Relaxed structures from a DFT study of aniline adsorbed on dried amorphous SiO2, with strained, exposed Si and 1.4 free OH per nm²

They can include metastable forms and reference structures, such as a clean host or a free molecule. Learned potentials proposed many of the starting structures, and made any amorphous part.

A slab (C6H15NO58Si29), relaxed in r2SCAN+rVV10 with the first 34 atoms held:
109
Lattice="12.0481 0 0 -0.1842 12.0409 0 0 0 31" pbc="T T F"
H 6.495 8.504 5
H 1.397 2.37 5.221
H 5.891 4.253 5.189
H 11.44 11.547 5.236
O 0.269 11.591 5.618
O 0.771 2.226 5.933
O 8.161 3.645 6.092
H 10.633 4.226 6.212
Si 6.606 3.958 6.436
Si 6.571 8.685 6.449
Si 0.771 0.764 6.654
O 7.192 10.182 6.744
H 2.94 4.14 6.884
Si 9.444 3.98 7.027
O 5.941 2.668 7.147
O 7.549 7.546 7.092
O 5.076 8.57 7.086
O 2.237 0.405 7.21
O 6.488 5.182 7.481
O 9.145 0.083 7.704
O 11.695 0.874 7.784
O 9.067 5.368 7.81
O 3.884 10.753 7.875
O 9.703 2.679 7.951
Si 7.654 6.183 7.968
Si 7.948 10.878 8
Si 3.326 0.06 8.346
Si 10.2 1.178 8.301
Si 4.285 9.267 8.312
O 8.806 9.659 8.647
O 2.967 8.441 8.835
O 6.863 11.426 9.101
O 5.329 9.28 9.562
O 2.308 11.819 9.685
Si 2.992 4.28 8.366
O 3.065 5.874 8.543
Si 5.357 2.495 8.63
O 4.487 1.139 8.656
O 4.357 3.692 9.015
O 1.766 3.618 9.223
O 7.376 6.423 9.542
O 6.672 2.607 9.558
Si 2.87 7.041 9.614
O 10.406 1.043 9.878
Si 9.173 9.522 10.244
O 1.424 6.798 10.313
O 10.65 10.076 10.556
O 9.193 3.197 10.701
O 4.113 7.122 10.667
Si 7.116 11.611 10.69
Si 7.71 2.538 10.772
Si 1.37 3.28 10.774
O 9.034 7.998 10.768
O 11.819 3.081 10.877
O 8.067 0.965 10.976
Si 10.472 2.201 11.008
Si 7.745 7.037 10.987
Si 5.057 8.426 10.954
O 8.074 10.381 11.081
Si 2.045 0.274 11.169
O 2.12 1.912 11.253
O 6.476 7.911 11.523
O 0.336 11.873 11.471
O 1.759 4.592 11.698
O 5.854 11.784 11.699
Si 1.2 6.133 11.778
Si 11.359 10.682 11.894
O 4.313 9.364 12.028
O 6.983 3.123 12.068
O 8.062 5.918 12.106
O 2.85 11.62 12.257
O 10.386 1.447 12.412
O 11.725 6.102 12.354
O 0.287 9.486 12.435
O 1.947 7.226 12.752
O 10.193 11.126 12.937
Si 3.623 10.423 13.034
Si 6.303 0.031 13.32
Si 9.425 0.474 13.384
Si 1.207 8.557 13.38
O 7.723 11.684 13.537
Si 7.367 2.751 13.602
Si 8.188 5.738 13.724
O 6.172 1.588 13.883
Si 11.351 6.377 13.931
O 2.473 9.525 13.865
O 4.858 11.141 13.907
O 8.7 1.946 13.958
O 9.751 6.138 14.089
O 7.647 4.26 14.218
H 7.192 7.673 14.203
O 0.046 7.823 14.345
H 1.657 3.285 14.539
O 7.217 6.767 14.517
H 11.308 2.728 14.58
C -0.002 1.98 14.84
C 1.351 2.288 14.829
O -0.023 5.256 14.907
N 10.236 0.34 15.117
H 3.355 1.572 15.14
C 11.66 0.687 15.165
C 2.299 1.329 15.165
H 0.76 5.538 15.382
H 9.934 11.419 15.429
C 1.891 0.049 15.518
C 0.357 11.757 15.503
H 9.704 0.953 15.732
H 0.034 10.75 15.751
H 2.437 11.34 15.791

A slab (C6H15NO58Si29), relaxed in r2SCAN+rVV10 with the first 34 atoms held:
109
Lattice="12.0481 0 0 -0.1842 12.0409 0 0 0 31" pbc="T T F"
H 6.495 8.504 5
H 1.397 2.37 5.221
H 5.891 4.253 5.189
H 11.44 11.547 5.236
O 0.269 11.591 5.618
O 0.771 2.226 5.933
O 8.161 3.645 6.092
H 10.633 4.226 6.212
Si 6.606 3.958 6.436
Si 6.571 8.685 6.449
Si 0.771 0.764 6.654
O 7.192 10.182 6.744
H 2.94 4.14 6.884
Si 9.444 3.98 7.027
O 5.941 2.668 7.147
O 7.549 7.546 7.092
O 5.076 8.57 7.086
O 2.237 0.405 7.21
O 6.488 5.182 7.481
O 9.145 0.083 7.704
O 11.695 0.874 7.784
O 9.067 5.368 7.81
O 3.884 10.753 7.875
O 9.703 2.679 7.951
Si 7.654 6.183 7.968
Si 7.948 10.878 8
Si 3.326 0.06 8.346
Si 10.2 1.178 8.301
Si 4.285 9.267 8.312
O 8.806 9.659 8.647
O 2.967 8.441 8.835
O 6.863 11.426 9.101
O 5.329 9.28 9.562
O 2.308 11.819 9.685
Si 2.991 4.282 8.365
O 3.066 5.877 8.541
Si 5.355 2.496 8.63
O 4.487 1.14 8.656
O 4.354 3.692 9.015
O 1.763 3.621 9.221
O 7.385 6.419 9.546
O 6.669 2.613 9.557
Si 2.865 7.041 9.613
O 10.412 1.047 9.878
Si 9.173 9.522 10.245
O 1.42 6.79 10.312
O 10.653 10.074 10.553
O 9.196 3.203 10.689
O 4.105 7.125 10.67
Si 7.118 11.614 10.689
Si 7.714 2.541 10.765
Si 1.375 3.285 10.774
O 9.033 8 10.771
O 11.824 3.088 10.887
O 8.071 0.969 10.966
Si 10.474 2.208 11.002
Si 7.747 7.036 10.995
Si 5.054 8.427 10.953
O 8.075 10.384 11.08
Si 2.045 0.278 11.167
O 2.125 1.916 11.251
O 6.464 7.892 11.522
O 0.334 11.884 11.466
O 1.776 4.593 11.699
O 5.855 11.793 11.695
Si 1.215 6.134 11.786
Si 11.363 10.686 11.887
O 4.316 9.367 12.03
O 6.995 3.123 12.065
O 8.068 5.917 12.117
O 2.849 11.624 12.256
O 10.374 1.46 12.408
O 11.749 6.085 12.381
O 0.301 9.501 12.432
O 1.961 7.244 12.739
O 10.196 11.137 12.925
Si 3.625 10.429 13.034
Si 6.303 0.038 13.315
Si 9.423 0.476 13.377
Si 1.214 8.564 13.379
O 7.724 11.699 13.524
Si 7.373 2.755 13.601
Si 8.223 5.749 13.734
O 6.176 1.596 13.881
O 2.478 9.536 13.87
O 4.857 11.154 13.905
O 8.708 1.956 13.974
Si 11.384 6.375 13.959
O 9.784 6.089 14.125
O 7.636 4.273 14.212
H 6.461 6.971 14.348
O 0.05 7.834 14.332
H 11.281 2.651 14.417
H 1.637 3.282 14.441
O 7.397 6.89 14.538
C -0.011 1.959 14.769
C 1.337 2.293 14.763
O 0.101 5.343 14.96
N 10.238 0.319 15.107
H 3.343 1.612 15.128
C 11.657 0.68 15.155
C 2.29 1.357 15.152
H 11.66 4.573 15.254
H 9.949 11.387 15.391
C 1.893 0.087 15.548
C 0.362 11.778 15.541
H 9.7 0.905 15.743
H 0.052 10.778 15.828
H 2.447 11.396 15.849

A slab (C6H15NO58Si29), relaxed in r2SCAN+rVV10 with the first 34 atoms held:
109
Lattice="12.0481 0 0 -0.1842 12.0409 0 0 0 31" pbc="T T F"
H 6.495 8.504 5
H 1.397 2.37 5.221
H 5.891 4.253 5.189
H 11.44 11.547 5.236
O 0.269 11.591 5.618
O 0.771 2.226 5.933
O 8.161 3.645 6.092
H 10.633 4.226 6.212
Si 6.606 3.958 6.436
Si 6.571 8.685 6.449
Si 0.771 0.764 6.654
O 7.192 10.182 6.744
H 2.94 4.14 6.884
Si 9.444 3.98 7.027
O 5.941 2.668 7.147
O 7.549 7.546 7.092
O 5.076 8.57 7.086
O 2.237 0.405 7.21
O 6.488 5.182 7.481
O 9.145 0.083 7.704
O 11.695 0.874 7.784
O 9.067 5.368 7.81
O 3.884 10.753 7.875
O 9.703 2.679 7.951
Si 7.654 6.183 7.968
Si 7.948 10.878 8
Si 3.326 0.06 8.346
Si 10.2 1.178 8.301
Si 4.285 9.267 8.312
O 8.806 9.659 8.647
O 2.967 8.441 8.835
O 6.863 11.426 9.101
O 5.329 9.28 9.562
O 2.308 11.819 9.685
Si 2.99 4.283 8.365
O 3.065 5.877 8.541
Si 5.355 2.497 8.63
O 4.487 1.14 8.656
O 4.353 3.692 9.015
O 1.762 3.623 9.222
O 7.386 6.419 9.547
O 6.669 2.615 9.557
Si 2.865 7.041 9.614
O 10.413 1.047 9.878
Si 9.173 9.522 10.245
O 1.42 6.791 10.314
O 10.653 10.075 10.553
O 9.196 3.203 10.689
O 4.105 7.125 10.67
Si 7.118 11.614 10.688
Si 7.714 2.542 10.764
Si 1.375 3.286 10.775
O 9.033 8 10.772
O 11.824 3.088 10.888
O 8.071 0.969 10.964
Si 10.474 2.209 11.002
Si 7.746 7.037 10.995
Si 5.054 8.427 10.954
O 8.076 10.385 11.08
Si 2.045 0.279 11.167
O 2.125 1.917 11.25
O 6.464 7.893 11.521
O 0.334 11.886 11.466
O 1.776 4.593 11.7
O 5.855 11.793 11.695
Si 1.214 6.135 11.788
Si 11.364 10.687 11.887
O 4.315 9.368 12.03
O 6.996 3.123 12.066
O 8.067 5.918 12.119
O 2.849 11.625 12.256
O 10.373 1.46 12.407
O 11.749 6.085 12.384
O 0.303 9.502 12.43
O 1.961 7.245 12.742
O 10.197 11.137 12.926
Si 3.625 10.43 13.034
Si 6.303 0.038 13.315
Si 9.423 0.476 13.378
Si 1.215 8.566 13.379
O 7.725 11.699 13.524
Si 7.374 2.755 13.602
Si 8.222 5.75 13.736
O 6.176 1.596 13.882
O 2.479 9.538 13.871
O 4.857 11.155 13.905
O 8.709 1.956 13.976
Si 11.383 6.38 13.961
O 9.783 6.095 14.125
O 7.636 4.272 14.213
O 0.049 7.839 14.332
H 11.266 2.663 14.419
H 1.619 3.308 14.428
H 6.451 6.942 14.385
O 7.395 6.886 14.544
C 1.326 2.317 14.749
C -0.019 1.975 14.764
O 0.097 5.352 14.967
N 10.242 0.322 15.107
C 11.659 0.693 15.15
C 2.288 1.386 15.131
H 3.339 1.647 15.101
H 11.659 4.579 15.259
H 9.96 11.39 15.392
C 1.901 0.114 15.528
C 0.372 11.796 15.529
H 9.701 0.905 15.744
H 0.069 10.794 15.815
H 2.461 11.426 15.823

A slab (C6H15NO58Si29), relaxed in r2SCAN+rVV10 with the first 34 atoms held:
109
Lattice="12.0481 0 0 -0.1842 12.0409 0 0 0 31" pbc="T T F"
H 6.495 8.504 5
H 1.397 2.37 5.221
H 5.891 4.253 5.189
H 11.44 11.547 5.236
O 0.269 11.591 5.618
O 0.771 2.226 5.933
O 8.161 3.645 6.092
H 10.633 4.226 6.212
Si 6.606 3.958 6.436
Si 6.571 8.685 6.449
Si 0.771 0.764 6.654
O 7.192 10.182 6.744
H 2.94 4.14 6.884
Si 9.444 3.98 7.027
O 5.941 2.668 7.147
O 7.549 7.546 7.092
O 5.076 8.57 7.086
O 2.237 0.405 7.21
O 6.488 5.182 7.481
O 9.145 0.083 7.704
O 11.695 0.874 7.784
O 9.067 5.368 7.81
O 3.884 10.753 7.875
O 9.703 2.679 7.951
Si 7.654 6.183 7.968
Si 7.948 10.878 8
Si 3.326 0.06 8.346
Si 10.2 1.178 8.301
Si 4.285 9.267 8.312
O 8.806 9.659 8.647
O 2.967 8.441 8.835
O 6.863 11.426 9.101
O 5.329 9.28 9.562
O 2.308 11.819 9.685
Si 2.97 4.291 8.354
O 3.054 5.882 8.534
Si 5.339 2.508 8.635
O 4.483 1.143 8.652
O 4.328 3.698 9.007
O 1.735 3.626 9.191
O 7.395 6.399 9.554
Si 2.852 7.044 9.608
O 6.579 2.651 9.661
O 10.463 1.073 9.868
O 1.396 6.824 10.283
Si 9.106 9.519 10.279
O 9.161 3.242 10.542
O 4.09 7.125 10.67
O 10.52 10.16 10.738
Si 7.072 11.62 10.683
O 8.115 0.935 10.843
Si 7.729 2.513 10.765
Si 1.354 3.321 10.752
O 9.012 7.988 10.785
Si 10.446 2.293 10.92
O 11.798 3.157 10.872
Si 5.056 8.418 10.947
Si 7.743 6.993 11.024
O 7.947 10.328 11.082
Si 2.023 0.292 11.158
O 2.079 1.931 11.217
O 6.445 7.849 11.522
O 0.312 11.907 11.495
O 1.758 4.636 11.645
O 5.8 11.919 11.655
Si 1.199 6.174 11.762
O 4.32 9.371 12.024
Si 11.337 10.754 12.016
O 7.219 2.946 12.207
O 8.059 5.876 12.152
O 10.212 1.587 12.333
H 4.352 2.909 12.338
O 2.827 11.639 12.253
O 11.74 6.133 12.354
H 5.059 5.263 12.483
O 0.238 9.558 12.559
O 1.953 7.307 12.689
Si 3.617 10.441 13.021
Si 9.345 0.517 13.242
C 4.112 3.482 13.225
O 10.277 11.33 13.158
Si 6.283 0.066 13.29
C 4.516 4.804 13.305
O 7.716 11.702 13.31
Si 1.202 8.576 13.421
H 4.427 7.412 13.659
Si 7.545 2.645 13.774
Si 8.256 5.712 13.788
O 2.486 9.552 13.873
O 4.86 11.165 13.867
O 6.291 1.545 14.018
Si 11.411 6.35 13.959
O 9.816 6.11 14.114
H 3.107 1.853 14.201
O 8.839 1.739 14.259
C 3.408 2.891 14.268
O 7.854 4.167 14.285
C 4.198 5.561 14.434
O 0.099 7.787 14.375
N 4.643 6.903 14.508
H 6.397 6.811 14.577
O 7.388 6.773 14.602
H 11.821 4.388 14.944
O 0.145 5.27 14.882
H 4.231 7.4 15.288
C 3.115 3.64 15.399
C 3.504 4.971 15.485
H 2.57 3.193 16.223
H 3.247 5.559 16.36
